Relaxed crystal structures

Cu2ZnSnS4 (Pmn21), relaxed in r2SCANh:
{"group": "Pmn2_1", "cell": {"a": 7.607, "b": 6.62, "c": 6.303}, "sites": [["Cu", "4b", 0.2506, 0.1692, 0], ["Zn", "2a", 0, 0.3349, 0.4947], ["Sn", "2a", 0, 0.6646, 0.9951], ["S", "2a", 0, 0.3213, 0.8665], ["S", "2a", 0, 0.6703, 0.3797], ["S", "4b", 0.2442, 0.1567, 0.3642]]}

Cu16Zn8Sn7WS32 (Cm), relaxed in r2SCANh:
{"group": "Cm", "cell": {"a": 18.224, "b": 15.229, "c": 12.584, "beta": 133.64}, "sites": [["Cu", "4b", 0, 0.1225, 0], ["Cu", "4b", 0.0016, 0.1246, 0.4975], ["Cu", "4b", 0.002, 0.3752, 0.0002], ["Cu", "4b", 0.0022, 0.3754, 0.5007], ["Cu", "4b", 0.1679, 0.1249, 0.4177], ["Cu", "4b", 0.1698, 0.1255, 0.9185], ["Cu", "4b", 0.1711, 0.3745, 0.4199], ["Cu", "4b", 0.1731, 0.3768, 0.9223], ["Zn", "2a", 0.2533, 0, 0.2546], ["Zn", "2a", 0.2535, 0, 0.7552], ["Zn", "2a", 0.7535, 0, 0.253], ["Zn", "2a", 0.7561, 0, 0.7586], ["Zn", "4b", 0.4194, 0.2498, 0.6706], ["Zn", "4b", 0.4188, 0.2506, 0.17], ["Sn", "2a", 0.4184, 0, 0.6694], ["Sn", "2a", 0.4188, 0, 0.1699], ["Sn", "2a", 0.9181, 0, 0.6689], ["Sn", "4b", 0.2536, 0.2497, 0.2548], ["Sn", "4b", 0.2537, 0.25, 0.7547], ["W", "2a", 0.9205, 0, 0.1746], ["S", "2a", 0.2464, 0, 0.0616], ["S", "2a", 0.2462, 0, 0.5619], ["S", "2a", 0.4214, 0, 0.4801], ["S", "2a", 0.4216, 0, 0.9803], ["S", "2a", 0.7466, 0, 0.563], ["S", "2a", 0.7552, 0, 0.0679], ["S", "2a", 0.9212, 0, 0.9908], ["S", "2a", 0.9215, 0, 0.4802], ["S", "4b", 0.004, 0.1238, 0.3179], ["S", "4b", 0.0068, 0.1275, 0.8246], ["S", "4b", 0.0076, 0.3716, 0.3239], ["S", "4b", 0.0092, 0.3727, 0.8251], ["S", "4b", 0.1642, 0.1221, 0.2313], ["S", "4b", 0.1641, 0.1223, 0.7304], ["S", "4b", 0.1651, 0.3781, 0.2315], ["S", "4b", 0.1652, 0.378, 0.7318], ["S", "4b", 0.2506, 0.249, 0.559], ["S", "4b", 0.2505, 0.2501, 0.0594], ["S", "4b", 0.426, 0.2503, 0.491], ["S", "4b", 0.4258, 0.25, 0.9908]]}

Cu16Zn8Sn7RuS32 (Cm), relaxed in r2SCANh:
{"group": "Cm", "cell": {"a": 18.194, "b": 15.195, "c": 12.562, "beta": 133.63}, "sites": [["Cu", "4b", 0, 0.1197, 0], ["Cu", "4b", 0.0031, 0.1241, 0.4944], ["Cu", "4b", 0.0045, 0.3751, 0.0018], ["Cu", "4b", 0.0042, 0.3754, 0.5012], ["Cu", "4b", 0.1667, 0.1253, 0.4169], ["Cu", "4b", 0.1712, 0.1257, 0.9188], ["Cu", "4b", 0.1735, 0.375, 0.4214], ["Cu", "4b", 0.1764, 0.3791, 0.9259], ["Zn", "2a", 0.2546, 0, 0.255], ["Zn", "2a", 0.255, 0, 0.7553], ["Zn", "2a", 0.7568, 0, 0.2516], ["Zn", "2a", 0.7607, 0, 0.7649], ["Zn", "4b", 0.4215, 0.2532, 0.1716], ["Zn", "4b", 0.4216, 0.2497, 0.6717], ["Sn", "2a", 0.42, 0, 0.6695], ["Sn", "2a", 0.4206, 0, 0.1706], ["Sn", "2a", 0.9194, 0, 0.669], ["Sn", "4b", 0.2556, 0.2499, 0.2554], ["Sn", "4b", 0.2556, 0.2501, 0.7555], ["Ru", "2a", 0.9224, 0, 0.1761], ["S", "2a", 0.2475, 0, 0.5615], ["S", "2a", 0.248, 0, 0.062], ["S", "2a", 0.4232, 0, 0.4801], ["S", "2a", 0.4232, 0, 0.9804], ["S", "2a", 0.7486, 0, 0.5658], ["S", "2a", 0.7607, 0, 0.0693], ["S", "2a", 0.924, 0, 0.4817], ["S", "2a", 0.924, 0, 0.9976], ["S", "4b", 0.0046, 0.1202, 0.3164], ["S", "4b", 0.0084, 0.1274, 0.8263], ["S", "4b", 0.0094, 0.3708, 0.3241], ["S", "4b", 0.0119, 0.3731, 0.8266], ["S", "4b", 0.1652, 0.1223, 0.7302], ["S", "4b", 0.1659, 0.1224, 0.2321], ["S", "4b", 0.1671, 0.378, 0.7329], ["S", "4b", 0.1678, 0.3789, 0.2328], ["S", "4b", 0.2522, 0.2485, 0.5591], ["S", "4b", 0.2526, 0.2504, 0.0599], ["S", "4b", 0.4278, 0.2501, 0.9915], ["S", "4b", 0.4283, 0.2507, 0.4918]]}

Cu16Zn8TiSn7S32 (Cm), relaxed in r2SCANh:
{"group": "Cm", "cell": {"a": 18.226, "b": 15.192, "c": 12.585, "beta": 133.59}, "sites": [["Cu", "4b", 0, 0.1228, 0], ["Cu", "4b", 0.0016, 0.1249, 0.4972], ["Cu", "4b", 0.0022, 0.3753, 0.0001], ["Cu", "4b", 0.0021, 0.3753, 0.5001], ["Cu", "4b", 0.1677, 0.1243, 0.4172], ["Cu", "4b", 0.1701, 0.1253, 0.9183], ["Cu", "4b", 0.1717, 0.3745, 0.4197], ["Cu", "4b", 0.1745, 0.377, 0.9229], ["Zn", "2a", 0.2534, 0, 0.2544], ["Zn", "2a", 0.2537, 0, 0.755], ["Zn", "2a", 0.7547, 0, 0.2529], ["Zn", "2a", 0.7558, 0, 0.7576], ["Zn", "4b", 0.4192, 0.251, 0.1701], ["Zn", "4b", 0.4195, 0.2497, 0.6705], ["Ti", "2a", 0.9215, 0, 0.1726], ["Sn", "2a", 0.4189, 0, 0.1696], ["Sn", "2a", 0.4194, 0, 0.6698], ["Sn", "2a", 0.9182, 0, 0.6686], ["Sn", "4b", 0.2538, 0.2498, 0.2545], ["Sn", "4b", 0.2541, 0.25, 0.7545], ["S", "2a", 0.2465, 0, 0.0613], ["S", "2a", 0.2472, 0, 0.5626], ["S", "2a", 0.4215, 0, 0.4794], ["S", "2a", 0.4217, 0, 0.9798], ["S", "2a", 0.7467, 0, 0.5626], ["S", "2a", 0.7579, 0, 0.0698], ["S", "2a", 0.9209, 0, 0.9896], ["S", "2a", 0.922, 0, 0.4802], ["S", "4b", 0.0033, 0.1232, 0.3167], ["S", "4b", 0.0072, 0.1276, 0.8247], ["S", "4b", 0.0082, 0.3716, 0.324], ["S", "4b", 0.0102, 0.3726, 0.8258], ["S", "4b", 0.1641, 0.122, 0.2308], ["S", "4b", 0.1639, 0.1222, 0.7297], ["S", "4b", 0.1651, 0.3782, 0.7312], ["S", "4b", 0.1653, 0.3785, 0.2309], ["S", "4b", 0.2507, 0.2489, 0.5585], ["S", "4b", 0.251, 0.2499, 0.0592], ["S", "4b", 0.4262, 0.2501, 0.4907], ["S", "4b", 0.4262, 0.2499, 0.9908]]}

Cu16Zn8Sn7CS32 (Cm), relaxed in r2SCANh:
{"group": "Cm", "cell": {"a": 18.115, "b": 15.061, "c": 12.493, "beta": 133.54}, "sites": [["Cu", "4b", 0, 0.1179, 0], ["Cu", "4b", 0.0014, 0.1193, 0.4741], ["Cu", "4b", 0.0059, 0.3743, 0.4899], ["Cu", "4b", 0.0084, 0.3761, 0.9924], ["Cu", "4b", 0.1612, 0.1181, 0.3998], ["Cu", "4b", 0.1685, 0.1252, 0.9048], ["Cu", "4b", 0.1776, 0.3751, 0.4142], ["Cu", "4b", 0.1878, 0.3817, 0.9247], ["Zn", "2a", 0.2564, 0, 0.7479], ["Zn", "2a", 0.2572, 0, 0.2447], ["Zn", "2a", 0.7641, 0, 0.7664], ["Zn", "2a", 0.7666, 0, 0.2461], ["Zn", "4b", 0.4201, 0.2591, 0.1572], ["Zn", "4b", 0.4242, 0.2491, 0.6634], ["Sn", "2a", 0.4238, 0, 0.1628], ["Sn", "2a", 0.4248, 0, 0.6627], ["Sn", "2a", 0.9204, 0, 0.664], ["Sn", "4b", 0.2567, 0.2489, 0.7436], ["Sn", "4b", 0.2581, 0.25, 0.2476], ["C", "2a", 0.9232, 0, 0.1644], ["S", "2a", 0.2497, 0, 0.0507], ["S", "2a", 0.253, 0, 0.5581], ["S", "2a", 0.4253, 0, 0.9707], ["S", "2a", 0.4259, 0, 0.4698], ["S", "2a", 0.7502, 0, 0.563], ["S", "2a", 0.7878, 0, 0.0778], ["S", "2a", 0.9254, 0, 0.0133], ["S", "2a", 0.9273, 0, 0.4792], ["S", "4b", 0.0082, 0.1276, 0.8226], ["S", "4b", 0.0118, 0.3672, 0.3132], ["S", "4b", 0.02, 0.3733, 0.8212], ["S", "4b", 0.163, 0.1221, 0.7152], ["S", "4b", 0.1681, 0.1216, 0.2233], ["S", "4b", 0.1685, 0.3774, 0.7229], ["S", "4b", 0.1718, 0.3816, 0.2237], ["S", "4b", 0.2516, 0.2442, 0.5449], ["S", "4b", 0.2534, 0.2491, 0.0499], ["S", "4b", 0.4293, 0.2484, 0.9807], ["S", "4b", 0.4318, 0.2532, 0.4826], ["S", "4b", 0.4934, 0.3983, 0.2853]]}

Cu16Zn8Sn7SiS32 (Cm), relaxed in r2SCANh:
{"group": "Cm", "cell": {"a": 18.209, "b": 15.139, "c": 12.558, "beta": 133.55}, "sites": [["Cu", "4b", 0, 0.1222, 0], ["Cu", "4b", 0.0006, 0.123, 0.4909], ["Cu", "4b", 0.002, 0.3749, 0.4957], ["Cu", "4b", 0.003, 0.3757, 0.997], ["Cu", "4b", 0.1664, 0.1224, 0.4118], ["Cu", "4b", 0.1684, 0.1253, 0.9133], ["Cu", "4b", 0.1723, 0.3751, 0.4171], ["Cu", "4b", 0.1759, 0.3769, 0.9205], ["Zn", "2a", 0.2534, 0, 0.752], ["Zn", "2a", 0.2537, 0, 0.2506], ["Zn", "2a", 0.7566, 0, 0.7599], ["Zn", "2a", 0.7577, 0, 0.2512], ["Zn", "4b", 0.418, 0.2539, 0.1647], ["Zn", "4b", 0.4197, 0.2496, 0.6674], ["Sn", "2a", 0.4193, 0, 0.1667], ["Sn", "2a", 0.4196, 0, 0.6664], ["Sn", "2a", 0.918, 0, 0.6669], ["Sn", "4b", 0.2542, 0.2499, 0.2518], ["Sn", "4b", 0.2538, 0.2497, 0.7503], ["Si", "2a", 0.9192, 0, 0.1676], ["S", "2a", 0.2466, 0, 0.0574], ["S", "2a", 0.2479, 0, 0.5604], ["S", "2a", 0.4218, 0, 0.4756], ["S", "2a", 0.4216, 0, 0.9761], ["S", "2a", 0.7472, 0, 0.5633], ["S", "2a", 0.7652, 0, 0.0705], ["S", "2a", 0.9212, 0, 0.997], ["S", "2a", 0.9225, 0, 0.4794], ["S", "4b", 0.0066, 0.1277, 0.8235], ["S", "4b", 0.0082, 0.3698, 0.3196], ["S", "4b", 0.0116, 0.3727, 0.8231], ["S", "4b", 0.1626, 0.1221, 0.7245], ["S", "4b", 0.1644, 0.1218, 0.2276], ["S", "4b", 0.1646, 0.3778, 0.7273], ["S", "4b", 0.1661, 0.3796, 0.2277], ["S", "4b", 0.2499, 0.2476, 0.5535], ["S", "4b", 0.2508, 0.2496, 0.0557], ["S", "4b", 0.4259, 0.2494, 0.9867], ["S", "4b", 0.4267, 0.2511, 0.4874], ["S", "4b", 0.4991, 0.3849, 0.3058]]}

Cu16Zn8Sn7GeS32 (Cm), relaxed in r2SCANh:
{"group": "Cm", "cell": {"a": 18.234, "b": 15.164, "c": 12.573, "beta": 133.57}, "sites": [["Cu", "4b", 0, 0.1228, 0], ["Cu", "4b", 0.0006, 0.1234, 0.4934], ["Cu", "4b", 0.0016, 0.375, 0.4973], ["Cu", "4b", 0.0023, 0.3756, 0.9981], ["Cu", "4b", 0.1671, 0.1235, 0.4141], ["Cu", "4b", 0.1688, 0.1253, 0.9152], ["Cu", "4b", 0.1715, 0.375, 0.4179], ["Cu", "4b", 0.1739, 0.3766, 0.9205], ["Zn", "2a", 0.2533, 0, 0.2521], ["Zn", "2a", 0.2531, 0, 0.7529], ["Zn", "2a", 0.7554, 0, 0.7585], ["Zn", "2a", 0.7561, 0, 0.2525], ["Zn", "4b", 0.418, 0.2527, 0.1666], ["Zn", "4b", 0.4191, 0.2497, 0.6683], ["Sn", "2a", 0.4187, 0, 0.1676], ["Sn", "2a", 0.4189, 0, 0.6675], ["Sn", "2a", 0.9178, 0, 0.6678], ["Sn", "4b", 0.2535, 0.2498, 0.7519], ["Sn", "4b", 0.2539, 0.25, 0.2528], ["Ge", "2a", 0.9186, 0, 0.1681], ["S", "2a", 0.2463, 0, 0.0589], ["S", "2a", 0.2472, 0, 0.5609], ["S", "2a", 0.4214, 0, 0.4771], ["S", "2a", 0.4212, 0, 0.9774], ["S", "2a", 0.7467, 0, 0.563], ["S", "2a", 0.7582, 0, 0.067], ["S", "2a", 0.9213, 0, 0.9909], ["S", "2a", 0.9219, 0, 0.4797], ["S", "4b", 0.0021, 0.1196, 0.3126], ["S", "4b", 0.0067, 0.1278, 0.8239], ["S", "4b", 0.0077, 0.3706, 0.3211], ["S", "4b", 0.0101, 0.3725, 0.8236], ["S", "4b", 0.1629, 0.1221, 0.7266], ["S", "4b", 0.1642, 0.122, 0.2288], ["S", "4b", 0.1643, 0.3778, 0.7286], ["S", "4b", 0.1653, 0.3791, 0.2289], ["S", "4b", 0.2499, 0.2484, 0.5555], ["S", "4b", 0.2505, 0.2497, 0.0569], ["S", "4b", 0.4255, 0.2495, 0.9881], ["S", "4b", 0.4261, 0.2508, 0.4886]]}

Cu16Zn8Sn7MoS32 (Cm), relaxed in r2SCANh:
{"group": "Cm", "cell": {"a": 18.221, "b": 15.229, "c": 12.581, "beta": 133.62}, "sites": [["Cu", "4b", 0, 0.1221, 0], ["Cu", "4b", 0.0018, 0.1246, 0.4971], ["Cu", "4b", 0.0024, 0.3752, 0.0005], ["Cu", "4b", 0.0024, 0.3754, 0.5009], ["Cu", "4b", 0.1677, 0.1251, 0.4178], ["Cu", "4b", 0.17, 0.1255, 0.9187], ["Cu", "4b", 0.1714, 0.3745, 0.4201], ["Cu", "4b", 0.1736, 0.3772, 0.9229], ["Zn", "2a", 0.2534, 0, 0.2548], ["Zn", "2a", 0.2537, 0, 0.7553], ["Zn", "2a", 0.7539, 0, 0.2526], ["Zn", "2a", 0.7565, 0, 0.759], ["Zn", "4b", 0.4191, 0.2507, 0.1703], ["Zn", "4b", 0.4197, 0.2498, 0.6709], ["Sn", "2a", 0.419, 0, 0.17], ["Sn", "2a", 0.4187, 0, 0.6697], ["Sn", "2a", 0.9183, 0, 0.6689], ["Sn", "4b", 0.2539, 0.2498, 0.2549], ["Sn", "4b", 0.254, 0.25, 0.7549], ["Mo", "2a", 0.9213, 0, 0.1751], ["S", "2a", 0.2464, 0, 0.562], ["S", "2a", 0.2467, 0, 0.0618], ["S", "2a", 0.4217, 0, 0.4802], ["S", "2a", 0.4218, 0, 0.9804], ["S", "2a", 0.7469, 0, 0.5632], ["S", "2a", 0.7552, 0, 0.0675], ["S", "2a", 0.9214, 0, 0.9903], ["S", "2a", 0.9218, 0, 0.4803], ["S", "4b", 0.0046, 0.1245, 0.3187], ["S", "4b", 0.007, 0.1275, 0.8248], ["S", "4b", 0.0078, 0.3716, 0.324], ["S", "4b", 0.0095, 0.3727, 0.8253], ["S", "4b", 0.1645, 0.1221, 0.2315], ["S", "4b", 0.1643, 0.1223, 0.7306], ["S", "4b", 0.1655, 0.3782, 0.2317], ["S", "4b", 0.1654, 0.378, 0.7319], ["S", "4b", 0.2509, 0.2491, 0.5592], ["S", "4b", 0.2508, 0.2501, 0.0595], ["S", "4b", 0.4262, 0.2503, 0.4911], ["S", "4b", 0.426, 0.25, 0.9909]]}

Cu16Zn8Sn7NbS32 (Cm), relaxed in r2SCANh:
{"group": "Cm", "cell": {"a": 18.227, "b": 15.261, "c": 12.59, "beta": 133.64}, "sites": [["Cu", "4b", 0, 0.1233, 0], ["Cu", "4b", 0.0004, 0.3752, 0.9989], ["Cu", "4b", 0.0006, 0.1243, 0.4975], ["Cu", "4b", 0.0008, 0.3755, 0.5001], ["Cu", "4b", 0.1665, 0.1249, 0.417], ["Cu", "4b", 0.1682, 0.1254, 0.9173], ["Cu", "4b", 0.1693, 0.3742, 0.4188], ["Cu", "4b", 0.1716, 0.3771, 0.9212], ["Zn", "2a", 0.252, 0, 0.2537], ["Zn", "2a", 0.2523, 0, 0.7544], ["Zn", "2a", 0.7509, 0, 0.2513], ["Zn", "2a", 0.7552, 0, 0.7573], ["Zn", "4b", 0.4163, 0.2486, 0.1675], ["Zn", "4b", 0.4179, 0.2498, 0.6693], ["Sn", "2a", 0.4172, 0, 0.1686], ["Sn", "2a", 0.417, 0, 0.6685], ["Sn", "2a", 0.9164, 0, 0.6675], ["Sn", "4b", 0.2522, 0.25, 0.2538], ["Sn", "4b", 0.2521, 0.2501, 0.7532], ["Nb", "2a", 0.9222, 0, 0.1764], ["S", "2a", 0.2448, 0, 0.0602], ["S", "2a", 0.2446, 0, 0.5608], ["S", "2a", 0.4202, 0, 0.4793], ["S", "2a", 0.4204, 0, 0.9793], ["S", "2a", 0.7446, 0, 0.5605], ["S", "2a", 0.7534, 0, 0.0688], ["S", "2a", 0.9197, 0, 0.4785], ["S", "2a", 0.9208, 0, 0.9867], ["S", "4b", 0.0026, 0.1286, 0.3174], ["S", "4b", 0.005, 0.1275, 0.8226], ["S", "4b", 0.0057, 0.3723, 0.3227], ["S", "4b", 0.0074, 0.3726, 0.8236], ["S", "4b", 0.1635, 0.1221, 0.231], ["S", "4b", 0.1631, 0.1222, 0.7299], ["S", "4b", 0.1633, 0.3777, 0.2305], ["S", "4b", 0.1641, 0.3783, 0.7309], ["S", "4b", 0.2481, 0.2501, 0.0574], ["S", "4b", 0.2492, 0.2491, 0.5578], ["S", "4b", 0.4242, 0.25, 0.9892], ["S", "4b", 0.4247, 0.2502, 0.4897]]}
